Relaxed structures from a DFT study of these cases:
- the reaction Sn(CH3COO)3* + CH3COOH(g) → Sn(CH3COO)4* + H* (on O) at a top Sn atom (originally bonded to 5 O) on bare rutile SnO2(110)
- the reaction Sn(CH3COO)4* + 4 H* (on O) → Sn vacancy holding 4 H + Sn(CH3COO)4(g) at a top Sn atom (originally bonded to 5 O) on bare rutile SnO2(110)
- the reaction Sn* + 4 CH3COOH(g) → Sn vacancy holding 4 H + Sn(CH3COO)4(g) at a top Sn atom (originally bonded to 5 O) on bare rutile SnO2(110)
- the etch reaction SnO2(s) + 4 CH3COOH(g) → Sn(CH3COO)4(g) + 2 H2O(g) of bulk SnO2 (P42/mnm)
- a top Sn atom (originally bonded to 5 O) carrying 3 CH3COO (the surface has 3 H on its O atoms) on bare rutile SnO2(110)
- a top Sn atom (originally bonded to 5 O) carrying 4 CH3COO (the surface has 4 H on its O atoms) on bare rutile SnO2(110)

They can include metastable forms and reference structures, such as a clean host or a free molecule. Learned potentials proposed many of the starting structures, and made any amorphous part.

A slab (4 H, 96 O and 47 Sn atoms), relaxed in r2SCAN+rVV10 with the first 72 atoms held:
147
Lattice="11.7086 0 0 4.0184 10.9974 0 0 0 32.5" pbc="T T F"
O 7.163 0.916 6
O 9.784 2.749 6
O 12.405 4.582 6
O 3.318 6.415 6
O 5.939 8.248 6
O 8.56 10.081 6
Sn 5.852 0 7.164
Sn 8.473 1.833 7.164
Sn 11.095 3.666 7.164
Sn 13.716 5.498 7.164
Sn 4.628 7.331 7.164
Sn 7.25 9.164 7.164
O 9.682 0.104 7.285
O 4.644 1.728 7.286
O 12.303 1.937 7.285
O 7.265 3.561 7.286
O 3.216 3.77 7.285
O 9.886 5.394 7.286
O 5.837 5.603 7.285
O 12.507 7.226 7.286
O 8.458 7.436 7.285
O 3.42 9.059 7.286
O 11.079 9.269 7.285
O 6.041 10.892 7.286
Sn 11.706 0 7.57
Sn 2.619 1.833 7.57
Sn 5.24 3.666 7.57
Sn 7.861 5.498 7.57
Sn 10.482 7.331 7.57
Sn 13.104 9.164 7.57
O 7.163 0.916 8.616
O 9.784 2.749 8.616
O 12.405 4.582 8.616
O 3.318 6.415 8.616
O 5.939 8.248 8.616
O 8.56 10.08 8.616
O 11.706 0 9.556
O 2.619 1.833 9.556
O 5.24 3.666 9.556
O 7.861 5.499 9.556
O 10.482 7.332 9.556
O 13.103 9.165 9.556
Sn 7.163 0.916 10.634
Sn 9.784 2.749 10.634
Sn 12.405 4.582 10.634
Sn 3.317 6.415 10.634
Sn 5.939 8.248 10.634
Sn 8.56 10.081 10.634
O 9.226 0.756 10.745
O 5.099 1.077 10.744
O 11.847 2.589 10.745
O 7.72 2.91 10.744
O 2.76 4.421 10.745
O 10.341 4.743 10.744
O 5.381 6.254 10.745
O 12.962 6.576 10.744
O 8.002 8.087 10.745
O 3.875 8.409 10.744
O 10.623 9.92 10.745
O 6.496 10.242 10.744
Sn 1.308 0.916 10.898
Sn 3.929 2.749 10.898
Sn 6.551 4.582 10.898
Sn 9.172 6.415 10.898
Sn 11.793 8.248 10.898
Sn 14.414 10.081 10.898
O 11.706 0 12.166
O 2.619 1.833 12.166
O 5.24 3.666 12.166
O 7.861 5.498 12.166
O 10.482 7.331 12.166
O 13.104 9.164 12.166
O 7.184 0.903 12.721
O 9.826 2.775 12.747
O 12.383 4.602 12.697
O 3.284 6.414 12.728
O 5.931 8.239 12.723
O 8.572 10.061 12.721
Sn 5.856 0.002 13.981
Sn 8.499 1.851 13.977
Sn 13.679 5.473 14.026
Sn 4.608 7.322 13.985
Sn 7.245 9.158 13.987
O 4.683 1.656 14.133
O 12.273 1.974 14.133
O 7.3 3.5 14.119
Sn 11.151 3.698 14.095
O 3.204 3.812 14.139
O 5.783 5.652 14.143
O 6.089 10.828 14.129
Sn 0.011 0.007 14.226
O 9.647 0.159 14.166
Sn 2.617 1.837 14.246
Sn 5.243 3.652 14.244
O 9.909 5.352 14.188
Sn 7.847 5.49 14.232
O 12.53 7.207 14.202
O 8.417 7.49 14.169
O 3.453 9.018 14.161
Sn 13.105 9.177 14.23
O 11.037 9.323 14.197
Sn 10.478 7.32 14.252
O 7.165 0.916 15.325
O 3.28 6.473 15.32
O 5.934 8.242 15.333
O 8.563 10.075 15.328
O 9.76 2.757 15.354
O 12.477 4.564 15.356
O 0.038 0.034 16.248
O 7.776 5.454 16.249
O 2.632 1.757 16.269
O 5.262 3.59 16.264
O 10.435 7.325 16.321
O 13.114 9.224 16.3
H 1.935 4.374 16.683
Sn 7.142 0.905 17.303
Sn 9.686 2.854 17.337
O 2.694 4.475 17.325
Sn 3.204 6.464 17.3
Sn 5.921 8.218 17.318
Sn 8.555 10.052 17.302
O 9.169 0.837 17.575
O 5.13 0.976 17.643
O 5.234 6.316 17.572
Sn 9.083 6.294 17.646
O 7.989 8.109 17.588
Sn 11.821 8.202 17.568
O 3.895 8.421 17.596
O 10.605 9.91 17.611
O 6.538 10.147 17.64
Sn 14.464 10.174 17.612
Sn 1.319 0.901 17.739
O 11.676 2.522 17.67
Sn 3.877 2.748 17.67
O 7.651 2.836 17.681
Sn 6.441 4.581 17.735
O 10.2 4.658 17.834
H 12.028 3.396 17.903
O 13.127 6.78 18.006
O 2.599 1.85 18.889
O 5.08 3.729 18.887
O 7.664 5.638 18.88
O 10.47 7.326 18.938
O 12.989 9.404 18.926
O 4.021 10.952 18.897
H 10.934 6.646 19.447
H 13.367 8.879 19.642

A slab (4 H, 96 O and 47 Sn atoms), relaxed in r2SCAN+rVV10 with the first 72 atoms held:
147
Lattice="11.7086 0 0 4.0184 10.9974 0 0 0 32.5" pbc="T T F"
O 7.163 0.916 6
O 9.784 2.749 6
O 12.405 4.582 6
O 3.318 6.415 6
O 5.939 8.248 6
O 8.56 10.081 6
Sn 5.852 0 7.164
Sn 8.473 1.833 7.164
Sn 11.095 3.666 7.164
Sn 13.716 5.498 7.164
Sn 4.628 7.331 7.164
Sn 7.25 9.164 7.164
O 9.682 0.104 7.285
O 4.644 1.728 7.286
O 12.303 1.937 7.285
O 7.265 3.561 7.286
O 3.216 3.77 7.285
O 9.886 5.394 7.286
O 5.837 5.603 7.285
O 12.507 7.226 7.286
O 8.458 7.436 7.285
O 3.42 9.059 7.286
O 11.079 9.269 7.285
O 6.041 10.892 7.286
Sn 11.706 0 7.57
Sn 2.619 1.833 7.57
Sn 5.24 3.666 7.57
Sn 7.861 5.498 7.57
Sn 10.482 7.331 7.57
Sn 13.104 9.164 7.57
O 7.163 0.916 8.616
O 9.784 2.749 8.616
O 12.405 4.582 8.616
O 3.318 6.415 8.616
O 5.939 8.248 8.616
O 8.56 10.08 8.616
O 11.706 0 9.556
O 2.619 1.833 9.556
O 5.24 3.666 9.556
O 7.861 5.499 9.556
O 10.482 7.332 9.556
O 13.103 9.165 9.556
Sn 7.163 0.916 10.634
Sn 9.784 2.749 10.634
Sn 12.405 4.582 10.634
Sn 3.317 6.415 10.634
Sn 5.939 8.248 10.634
Sn 8.56 10.081 10.634
O 9.226 0.756 10.745
O 5.099 1.077 10.744
O 11.847 2.589 10.745
O 7.72 2.91 10.744
O 2.76 4.421 10.745
O 10.341 4.743 10.744
O 5.381 6.254 10.745
O 12.962 6.576 10.744
O 8.002 8.087 10.745
O 3.875 8.409 10.744
O 10.623 9.92 10.745
O 6.496 10.242 10.744
Sn 1.308 0.916 10.898
Sn 3.929 2.749 10.898
Sn 6.551 4.582 10.898
Sn 9.172 6.415 10.898
Sn 11.793 8.248 10.898
Sn 14.414 10.081 10.898
O 11.706 0 12.166
O 2.619 1.833 12.166
O 5.24 3.666 12.166
O 7.861 5.498 12.166
O 10.482 7.331 12.166
O 13.104 9.164 12.166
O 7.162 0.935 12.719
O 9.806 2.787 12.735
O 12.405 4.583 12.707
O 3.294 6.378 12.736
O 5.939 8.229 12.719
O 8.56 10.081 12.722
Sn 5.855 0.003 13.986
Sn 8.496 1.85 13.972
Sn 4.605 7.315 13.971
Sn 7.246 9.161 13.986
O 9.65 0.168 14.137
Sn 11.137 3.698 14.065
Sn 13.672 5.466 14.068
O 3.451 8.996 14.137
O 11.034 9.333 14.136
O 6.086 10.829 14.136
O 4.684 1.669 14.157
Sn 2.605 1.833 14.237
O 12.26 1.967 14.151
O 7.295 3.517 14.187
Sn 5.236 3.657 14.23
O 3.198 3.808 14.164
O 9.904 5.357 14.163
Sn 7.866 5.508 14.23
O 5.806 5.648 14.187
O 12.55 7.196 14.153
Sn 10.496 7.332 14.238
O 8.418 7.496 14.157
Sn 13.1 9.177 14.248
Sn 4.019 10.984 14.247
O 7.17 0.929 15.318
O 9.747 2.776 15.333
O 3.353 6.391 15.335
O 5.93 8.237 15.318
O 8.56 10.081 15.338
O 12.405 4.579 15.382
O 2.609 1.8 16.256
O 5.228 3.635 16.294
O 7.874 5.532 16.294
O 10.494 7.366 16.257
O 13.071 9.251 16.269
O 4.051 10.908 16.269
H 12.212 3.331 16.98
H 12.599 5.828 17.022
Sn 7.159 0.928 17.294
Sn 9.764 2.82 17.316
Sn 3.339 6.348 17.317
Sn 5.942 8.241 17.294
Sn 8.56 10.083 17.321
O 11.787 2.566 17.428
O 13.027 6.604 17.443
Sn 6.551 4.583 17.542
O 9.18 0.871 17.624
O 5.125 1.06 17.593
O 7.678 2.879 17.619
O 5.425 6.289 17.619
O 7.976 8.108 17.592
O 3.923 8.297 17.627
O 10.575 10.002 17.622
O 6.544 10.164 17.622
Sn 1.301 0.893 17.713
Sn 3.83 2.759 17.653
Sn 9.272 6.409 17.654
Sn 11.801 8.277 17.715
Sn 14.414 10.083 17.704
O 2.993 4.55 17.921
O 10.109 4.617 17.923
O 11.689 0.009 18.886
O 2.65 1.765 18.883
O 10.452 7.403 18.883
O 13.119 9.165 18.887
O 5.385 3.568 18.958
O 7.716 5.6 18.958
H 4.933 4.14 19.591
H 8.169 5.029 19.592

A molecule (8 C, 12 H, 8 O and 1 Sn atoms), relaxed in r2SCAN+rVV10:
29
pbc="F F F"
Sn 0.002 -0.015 0.004
O -1.104 0.022 1.935
C -2.164 -0.31 1.34
C -3.453 -0.49 2.068
O -2.117 -0.49 0.076
H -3.32 -0.336 3.134
H -4.184 0.217 1.674
H -3.838 -1.491 1.872
O 0.536 -2.023 0.655
C 0.403 -2.487 -0.526
C 0.674 -3.926 -0.81
O 0.059 -1.694 -1.444
H 1.658 -4 -1.277
H 0.67 -4.51 0.106
H -0.056 -4.306 -1.522
O -0.427 2.114 0.015
C -0.672 2.12 -1.239
C -1.078 3.389 -1.91
O -0.573 1.036 -1.871
H -2.067 3.673 -1.546
H -0.391 4.186 -1.631
H -1.107 3.263 -2.987
O 2.02 0.343 -0.729
C 2.442 0.626 0.442
C 3.86 1.034 0.655
O 1.623 0.576 1.399
H 4.502 0.607 -0.111
H 3.912 2.122 0.579
H 4.189 0.749 1.651

A molecule (8 C, 12 H, 8 O and 1 Sn atoms), relaxed in r2SCAN+rVV10:
29
pbc="F F F"
Sn 0.005 0.004 0.001
O 1.28 -1.893 0.24
C 1.508 -1.53 1.417
C 2.384 -2.306 2.341
O 0.971 -0.442 1.841
H 2.691 -3.241 1.884
H 3.261 -1.702 2.58
H 1.855 -2.49 3.275
O -1.992 0.272 -1.097
C -2.318 -0.863 -0.68
C -3.649 -1.471 -0.966
O -1.477 -1.52 0.035
H -3.519 -2.499 -1.302
H -4.187 -0.887 -1.706
H -4.22 -1.502 -0.037
O -0.079 2.122 0.158
C -0.968 2.121 1.086
C -1.486 3.424 1.591
O -1.382 1.021 1.517
H -0.669 4.134 1.702
H -2.172 3.827 0.843
H -2.018 3.288 2.527
O 0.604 -0.15 -2.032
C 1.796 0.28 -1.822
C 2.747 0.35 -2.968
O 2.119 0.609 -0.658
H 2.266 0.832 -3.817
H 2.996 -0.668 -3.27
H 3.652 0.879 -2.684

A slab (4 H, 96 O and 47 Sn atoms), relaxed in r2SCAN+rVV10 with the first 72 atoms held:
147
Lattice="11.7086 0 0 4.0184 10.9974 0 0 0 32.5" pbc="T T F"
O 7.163 0.916 6
O 9.784 2.749 6
O 12.405 4.582 6
O 3.318 6.415 6
O 5.939 8.248 6
O 8.56 10.081 6
Sn 5.852 0 7.164
Sn 8.473 1.833 7.164
Sn 11.095 3.666 7.164
Sn 13.716 5.498 7.164
Sn 4.628 7.331 7.164
Sn 7.25 9.164 7.164
O 9.682 0.104 7.285
O 4.644 1.728 7.286
O 12.303 1.937 7.285
O 7.265 3.561 7.286
O 3.216 3.77 7.285
O 9.886 5.394 7.286
O 5.837 5.603 7.285
O 12.507 7.226 7.286
O 8.458 7.436 7.285
O 3.42 9.059 7.286
O 11.079 9.269 7.285
O 6.041 10.892 7.286
Sn 11.706 0 7.57
Sn 2.619 1.833 7.57
Sn 5.24 3.666 7.57
Sn 7.861 5.498 7.57
Sn 10.482 7.331 7.57
Sn 13.104 9.164 7.57
O 7.163 0.916 8.616
O 9.784 2.749 8.616
O 12.405 4.582 8.616
O 3.318 6.415 8.616
O 5.939 8.248 8.616
O 8.56 10.08 8.616
O 11.706 0 9.556
O 2.619 1.833 9.556
O 5.24 3.666 9.556
O 7.861 5.499 9.556
O 10.482 7.332 9.556
O 13.103 9.165 9.556
Sn 7.163 0.916 10.634
Sn 9.784 2.749 10.634
Sn 12.405 4.582 10.634
Sn 3.317 6.415 10.634
Sn 5.939 8.248 10.634
Sn 8.56 10.081 10.634
O 9.226 0.756 10.745
O 5.099 1.077 10.744
O 11.847 2.589 10.745
O 7.72 2.91 10.744
O 2.76 4.421 10.745
O 10.341 4.743 10.744
O 5.381 6.254 10.745
O 12.962 6.576 10.744
O 8.002 8.087 10.745
O 3.875 8.409 10.744
O 10.623 9.92 10.745
O 6.496 10.242 10.744
Sn 1.308 0.916 10.898
Sn 3.929 2.749 10.898
Sn 6.551 4.582 10.898
Sn 9.172 6.415 10.898
Sn 11.793 8.248 10.898
Sn 14.414 10.081 10.898
O 11.706 0 12.166
O 2.619 1.833 12.166
O 5.24 3.666 12.166
O 7.861 5.498 12.166
O 10.482 7.331 12.166
O 13.104 9.164 12.166
O 7.157 0.921 12.718
O 9.793 2.766 12.721
O 12.409 4.583 12.747
O 3.302 6.417 12.718
O 5.929 8.254 12.72
O 8.553 10.087 12.718
Sn 5.85 0.004 13.988
Sn 8.476 1.837 13.987
Sn 11.089 3.679 14.023
Sn 2.012 5.509 14.027
Sn 4.619 7.329 14
Sn 7.24 9.163 13.985
O 9.646 0.169 14.092
O 7.305 3.504 14.117
O 5.794 5.657 14.1
O 8.415 7.493 14.134
O 3.458 9.01 14.128
O 11.036 9.327 14.137
Sn 11.697 0.006 14.23
O 4.674 1.673 14.159
O 12.277 2.006 14.177
Sn 5.242 3.672 14.238
O 3.169 3.811 14.17
O 9.921 5.356 14.183
Sn 7.847 5.498 14.233
O 12.53 7.183 14.183
Sn 13.107 9.178 14.233
O 6.076 10.845 14.161
Sn 2.619 1.833 14.262
Sn 10.47 7.348 14.252
O 7.167 0.902 15.331
O 9.793 2.721 15.323
O 3.343 6.398 15.324
O 5.947 8.24 15.332
O 8.56 10.069 15.315
O 12.419 4.579 15.38
O 5.293 3.659 16.241
H 12.148 5.122 16.152
O 7.784 5.504 16.238
O 13.097 9.298 16.233
O 15.706 10.977 16.242
O 2.644 1.773 16.329
O 10.425 7.392 16.301
Sn 7.173 0.901 17.323
Sn 9.757 2.826 17.317
Sn 3.213 6.321 17.341
Sn 5.92 8.182 17.323
Sn 8.578 10.036 17.293
O 12.984 6.593 17.457
Sn 1.293 0.826 17.608
O 9.214 0.85 17.629
O 5.115 0.995 17.581
Sn 3.972 2.829 17.634
O 7.719 2.847 17.561
O 10.319 4.671 17.565
O 5.314 6.275 17.621
Sn 9.154 6.306 17.605
O 7.983 8.102 17.606
Sn 11.896 8.237 17.595
O 3.899 8.329 17.574
O 10.597 9.937 17.612
O 6.55 10.148 17.595
O 11.778 2.519 17.699
H 12.217 3.387 17.66
O 2.814 4.436 17.711
Sn 14.423 10.073 17.74
Sn 6.535 4.578 17.756
O 2.674 1.723 18.917
O 5.325 3.519 18.91
O 7.845 5.542 18.887
O 10.47 7.348 18.901
O 13.054 9.217 18.882
O 4.09 10.94 18.88
H 10.876 6.774 19.561
H 2.326 2.195 19.68

A slab (4 H, 96 O and 47 Sn atoms), relaxed in r2SCAN+rVV10 with the first 72 atoms held:
147
Lattice="11.7086 0 0 4.0184 10.9974 0 0 0 32.5" pbc="T T F"
O 7.163 0.916 6
O 9.784 2.749 6
O 12.405 4.582 6
O 3.318 6.415 6
O 5.939 8.248 6
O 8.56 10.081 6
Sn 5.852 0 7.164
Sn 8.473 1.833 7.164
Sn 11.095 3.666 7.164
Sn 13.716 5.498 7.164
Sn 4.628 7.331 7.164
Sn 7.25 9.164 7.164
O 9.682 0.104 7.285
O 4.644 1.728 7.286
O 12.303 1.937 7.285
O 7.265 3.561 7.286
O 3.216 3.77 7.285
O 9.886 5.394 7.286
O 5.837 5.603 7.285
O 12.507 7.226 7.286
O 8.458 7.436 7.285
O 3.42 9.059 7.286
O 11.079 9.269 7.285
O 6.041 10.892 7.286
Sn 11.706 0 7.57
Sn 2.619 1.833 7.57
Sn 5.24 3.666 7.57
Sn 7.861 5.498 7.57
Sn 10.482 7.331 7.57
Sn 13.104 9.164 7.57
O 7.163 0.916 8.616
O 9.784 2.749 8.616
O 12.405 4.582 8.616
O 3.318 6.415 8.616
O 5.939 8.248 8.616
O 8.56 10.08 8.616
O 11.706 0 9.556
O 2.619 1.833 9.556
O 5.24 3.666 9.556
O 7.861 5.499 9.556
O 10.482 7.332 9.556
O 13.103 9.165 9.556
Sn 7.163 0.916 10.634
Sn 9.784 2.749 10.634
Sn 12.405 4.582 10.634
Sn 3.317 6.415 10.634
Sn 5.939 8.248 10.634
Sn 8.56 10.081 10.634
O 9.226 0.756 10.745
O 5.099 1.077 10.744
O 11.847 2.589 10.745
O 7.72 2.91 10.744
O 2.76 4.421 10.745
O 10.341 4.743 10.744
O 5.381 6.254 10.745
O 12.962 6.576 10.744
O 8.002 8.087 10.745
O 3.875 8.409 10.744
O 10.623 9.92 10.745
O 6.496 10.242 10.744
Sn 1.308 0.916 10.898
Sn 3.929 2.749 10.898
Sn 6.551 4.582 10.898
Sn 9.172 6.415 10.898
Sn 11.793 8.248 10.898
Sn 14.414 10.081 10.898
O 11.706 0 12.166
O 2.619 1.833 12.166
O 5.24 3.666 12.166
O 7.861 5.498 12.166
O 10.482 7.331 12.166
O 13.104 9.164 12.166
O 7.168 0.92 12.724
O 9.794 2.76 12.724
O 3.293 6.424 12.723
O 5.924 8.261 12.721
O 8.549 10.095 12.719
O 12.41 4.575 12.755
Sn 5.852 0.01 13.991
Sn 8.481 1.84 14.006
Sn 11.085 3.674 14.036
Sn 13.715 5.508 14.044
Sn 4.617 7.327 14
Sn 7.241 9.168 13.985
O 9.651 0.161 14.116
O 4.678 1.678 14.149
O 7.311 3.509 14.12
O 5.793 5.661 14.089
O 8.415 7.499 14.127
O 3.454 9.012 14.145
O 11.03 9.327 14.122
Sn 11.699 -0.001 14.234
Sn 2.622 1.843 14.249
O 12.273 1.986 14.193
Sn 5.248 3.675 14.237
O 3.178 3.82 14.16
O 9.916 5.357 14.183
Sn 7.846 5.504 14.231
O 12.524 7.18 14.176
Sn 13.097 9.171 14.211
O 6.072 10.847 14.175
Sn 10.468 7.346 14.255
O 7.162 0.907 15.34
O 9.81 2.701 15.334
O 3.343 6.408 15.332
O 5.945 8.251 15.331
O 8.553 10.083 15.32
O 12.424 4.548 15.371
O 5.32 3.662 16.24
H 12.168 4.912 16.247
O 7.752 5.555 16.231
O 13.055 9.264 16.205
O 2.667 1.809 16.3
O 10.406 7.431 16.301
O 4.003 10.94 16.284
Sn 7.182 0.928 17.337
Sn 9.87 2.811 17.349
Sn 5.927 8.213 17.321
Sn 8.558 10.077 17.3
Sn 3.227 6.345 17.354
O 10.322 4.708 17.464
O 13.007 6.627 17.495
O 9.206 0.796 17.63
Sn 1.273 0.948 17.557
O 5.108 1.02 17.599
Sn 3.993 2.853 17.639
O 7.794 2.855 17.573
O 5.325 6.307 17.639
Sn 9.157 6.312 17.585
O 7.972 8.15 17.626
Sn 11.865 8.233 17.614
O 3.906 8.37 17.566
O 10.582 9.958 17.63
Sn 14.359 10.035 17.631
O 6.506 10.22 17.612
O 2.874 4.471 17.745
Sn 6.567 4.584 17.751
O 11.678 2.367 17.961
O 2.601 1.84 18.93
O 5.377 3.508 18.905
O 7.859 5.567 18.885
O 10.47 7.329 18.917
O 13.061 9.221 18.873
O 4.119 10.784 18.949
H 2.108 2.559 19.353
H 10.909 6.695 19.499
H 11.424 0.39 19.597

A slab (4 H, 96 O and 47 Sn atoms), relaxed in r2SCAN+rVV10 with the first 72 atoms held:
147
Lattice="11.7086 0 0 4.0184 10.9974 0 0 0 32.5" pbc="T T F"
O 7.163 0.916 6
O 9.784 2.749 6
O 12.405 4.582 6
O 3.318 6.415 6
O 5.939 8.248 6
O 8.56 10.081 6
Sn 5.852 0 7.164
Sn 8.473 1.833 7.164
Sn 11.095 3.666 7.164
Sn 13.716 5.498 7.164
Sn 4.628 7.331 7.164
Sn 7.25 9.164 7.164
O 9.682 0.104 7.285
O 4.644 1.728 7.286
O 12.303 1.937 7.285
O 7.265 3.561 7.286
O 3.216 3.77 7.285
O 9.886 5.394 7.286
O 5.837 5.603 7.285
O 12.507 7.226 7.286
O 8.458 7.436 7.285
O 3.42 9.059 7.286
O 11.079 9.269 7.285
O 6.041 10.892 7.286
Sn 11.706 0 7.57
Sn 2.619 1.833 7.57
Sn 5.24 3.666 7.57
Sn 7.861 5.498 7.57
Sn 10.482 7.331 7.57
Sn 13.104 9.164 7.57
O 7.163 0.916 8.616
O 9.784 2.749 8.616
O 12.405 4.582 8.616
O 3.318 6.415 8.616
O 5.939 8.248 8.616
O 8.56 10.08 8.616
O 11.706 0 9.556
O 2.619 1.833 9.556
O 5.24 3.666 9.556
O 7.861 5.499 9.556
O 10.482 7.332 9.556
O 13.103 9.165 9.556
Sn 7.163 0.916 10.634
Sn 9.784 2.749 10.634
Sn 12.405 4.582 10.634
Sn 3.317 6.415 10.634
Sn 5.939 8.248 10.634
Sn 8.56 10.081 10.634
O 9.226 0.756 10.745
O 5.099 1.077 10.744
O 11.847 2.589 10.745
O 7.72 2.91 10.744
O 2.76 4.421 10.745
O 10.341 4.743 10.744
O 5.381 6.254 10.745
O 12.962 6.576 10.744
O 8.002 8.087 10.745
O 3.875 8.409 10.744
O 10.623 9.92 10.745
O 6.496 10.242 10.744
Sn 1.308 0.916 10.898
Sn 3.929 2.749 10.898
Sn 6.551 4.582 10.898
Sn 9.172 6.415 10.898
Sn 11.793 8.248 10.898
Sn 14.414 10.081 10.898
O 11.706 0 12.166
O 2.619 1.833 12.166
O 5.24 3.666 12.166
O 7.861 5.498 12.166
O 10.482 7.331 12.166
O 13.104 9.164 12.166
O 7.17 0.906 12.72
O 9.787 2.766 12.721
O 12.408 4.585 12.745
O 3.291 6.44 12.718
O 5.926 8.256 12.719
O 8.551 10.088 12.719
Sn 5.847 0.006 13.992
Sn 8.473 1.837 13.987
Sn 11.088 3.68 14.017
Sn 13.721 5.511 14.03
Sn 4.618 7.33 13.997
Sn 7.241 9.166 13.985
O 9.658 0.17 14.124
O 4.684 1.675 14.131
O 7.303 3.502 14.13
O 3.174 3.827 14.13
O 5.789 5.656 14.103
O 8.414 7.493 14.132
O 11.03 9.325 14.13
Sn 11.706 0.014 14.249
Sn 2.623 1.846 14.241
O 12.264 1.999 14.167
O 9.916 5.353 14.183
Sn 7.842 5.499 14.229
O 12.527 7.184 14.178
O 3.461 9.025 14.17
Sn 13.1 9.176 14.211
O 6.067 10.842 14.165
Sn 5.236 3.67 14.268
Sn 10.467 7.345 14.255
O 7.176 0.893 15.334
O 9.799 2.714 15.322
O 3.338 6.416 15.324
O 5.951 8.234 15.323
O 8.556 10.071 15.323
O 12.42 4.566 15.37
H 12.155 5.055 16.178
O 7.775 5.506 16.233
O 13.059 9.291 16.205
O 0.007 0.02 16.325
O 2.654 1.815 16.251
O 5.261 3.647 16.277
O 10.418 7.388 16.303
Sn 7.167 0.891 17.326
Sn 9.735 2.841 17.307
Sn 3.21 6.338 17.343
Sn 5.934 8.174 17.309
Sn 8.56 10.06 17.308
O 12.984 6.625 17.467
O 9.225 0.84 17.638
Sn 1.403 0.908 17.612
O 5.133 0.991 17.59
O 7.717 2.835 17.564
O 10.328 4.676 17.555
O 5.306 6.295 17.633
Sn 9.145 6.304 17.599
O 7.991 8.115 17.616
Sn 11.869 8.237 17.612
O 3.905 8.369 17.554
O 10.592 9.923 17.621
O 6.515 10.132 17.582
Sn 14.383 10.051 17.619
O 2.819 4.476 17.716
Sn 6.508 4.568 17.745
O 11.692 2.449 17.848
Sn 3.912 2.82 17.775
H 12.126 3.31 17.989
O 2.64 1.734 18.886
O 5.346 3.53 18.948
O 7.837 5.528 18.869
O 10.469 7.325 18.917
O 13.076 9.245 18.858
O 4.116 10.851 18.925
H 10.896 6.717 19.533
H 11.514 0.318 19.716

A slab (4 H, 96 O and 47 Sn atoms), relaxed in r2SCAN+rVV10 with the first 72 atoms held:
147
Lattice="11.7086 0 0 4.0184 10.9974 0 0 0 32.5" pbc="T T F"
O 7.163 0.916 6
O 9.784 2.749 6
O 12.405 4.582 6
O 3.318 6.415 6
O 5.939 8.248 6
O 8.56 10.081 6
Sn 5.852 0 7.164
Sn 8.473 1.833 7.164
Sn 11.095 3.666 7.164
Sn 13.716 5.498 7.164
Sn 4.628 7.331 7.164
Sn 7.25 9.164 7.164
O 9.682 0.104 7.285
O 4.644 1.728 7.286
O 12.303 1.937 7.285
O 7.265 3.561 7.286
O 3.216 3.77 7.285
O 9.886 5.394 7.286
O 5.837 5.603 7.285
O 12.507 7.226 7.286
O 8.458 7.436 7.285
O 3.42 9.059 7.286
O 11.079 9.269 7.285
O 6.041 10.892 7.286
Sn 11.706 0 7.57
Sn 2.619 1.833 7.57
Sn 5.24 3.666 7.57
Sn 7.861 5.498 7.57
Sn 10.482 7.331 7.57
Sn 13.104 9.164 7.57
O 7.163 0.916 8.616
O 9.784 2.749 8.616
O 12.405 4.582 8.616
O 3.318 6.415 8.616
O 5.939 8.248 8.616
O 8.56 10.08 8.616
O 11.706 0 9.556
O 2.619 1.833 9.556
O 5.24 3.666 9.556
O 7.861 5.499 9.556
O 10.482 7.332 9.556
O 13.103 9.165 9.556
Sn 7.163 0.916 10.634
Sn 9.784 2.749 10.634
Sn 12.405 4.582 10.634
Sn 3.317 6.415 10.634
Sn 5.939 8.248 10.634
Sn 8.56 10.081 10.634
O 9.226 0.756 10.745
O 5.099 1.077 10.744
O 11.847 2.589 10.745
O 7.72 2.91 10.744
O 2.76 4.421 10.745
O 10.341 4.743 10.744
O 5.381 6.254 10.745
O 12.962 6.576 10.744
O 8.002 8.087 10.745
O 3.875 8.409 10.744
O 10.623 9.92 10.745
O 6.496 10.242 10.744
Sn 1.308 0.916 10.898
Sn 3.929 2.749 10.898
Sn 6.551 4.582 10.898
Sn 9.172 6.415 10.898
Sn 11.793 8.248 10.898
Sn 14.414 10.081 10.898
O 11.706 0 12.166
O 2.619 1.833 12.166
O 5.24 3.666 12.166
O 7.861 5.498 12.166
O 10.482 7.331 12.166
O 13.104 9.164 12.166
O 7.166 0.909 12.717
O 9.813 2.732 12.723
O 12.409 4.583 12.746
O 3.32 6.4 12.717
O 5.929 8.25 12.721
O 8.564 10.072 12.719
Sn 8.478 1.834 13.984
Sn 11.104 3.656 14.028
Sn 2.02 5.497 14.02
Sn 4.624 7.325 13.999
Sn 7.248 9.155 13.988
Sn 9.874 10.992 13.987
O 4.684 1.666 14.135
O 7.318 3.508 14.094
O 9.936 5.331 14.138
O 5.806 5.659 14.143
O 8.418 7.484 14.137
O 3.444 9.002 14.131
O 6.082 10.835 14.128
O 9.637 0.151 14.153
O 12.281 1.985 14.179
Sn 5.259 3.664 14.228
O 3.187 3.808 14.181
O 12.541 7.173 14.161
Sn 10.48 7.32 14.245
O 11.044 9.32 14.16
Sn 4.016 10.988 14.211
Sn 2.633 1.817 14.253
Sn 7.87 5.491 14.259
Sn 13.101 9.158 14.255
O 7.149 0.931 15.322
O 9.764 2.753 15.329
O 3.302 6.455 15.321
O 5.925 8.269 15.33
O 8.554 10.083 15.323
O 12.408 4.609 15.378
O 5.371 3.605 16.227
H 12.82 4.183 16.161
O 4.017 10.938 16.212
O 2.652 1.759 16.301
O 7.873 5.493 16.279
O 10.437 7.32 16.26
O 13.078 9.183 16.31
Sn 7.13 0.947 17.309
Sn 9.844 2.674 17.323
Sn 3.225 6.335 17.333
Sn 5.88 8.262 17.321
Sn 8.544 10.089 17.307
O 2.766 4.431 17.415
O 9.154 0.737 17.559
Sn 1.217 0.934 17.625
O 5.09 1.036 17.616
O 11.769 2.565 17.584
O 7.805 2.847 17.638
Sn 3.95 2.852 17.581
O 5.311 6.313 17.558
O 7.915 8.17 17.58
Sn 11.769 8.164 17.645
O 3.876 8.356 17.625
O 10.588 9.981 17.577
Sn 14.436 10.08 17.629
O 6.51 10.232 17.617
Sn 6.558 4.601 17.729
O 10.216 4.645 17.745
Sn 9.119 6.444 17.744
H 11.169 4.736 17.911
O 13.116 6.734 17.9
O 2.624 1.836 18.913
O 5.261 3.615 18.861
O 7.774 5.597 18.918
O 10.415 7.419 18.883
O 4.016 10.94 18.859
O 12.99 9.353 18.964
H 2.215 2.439 19.546
H 13.336 8.797 19.673
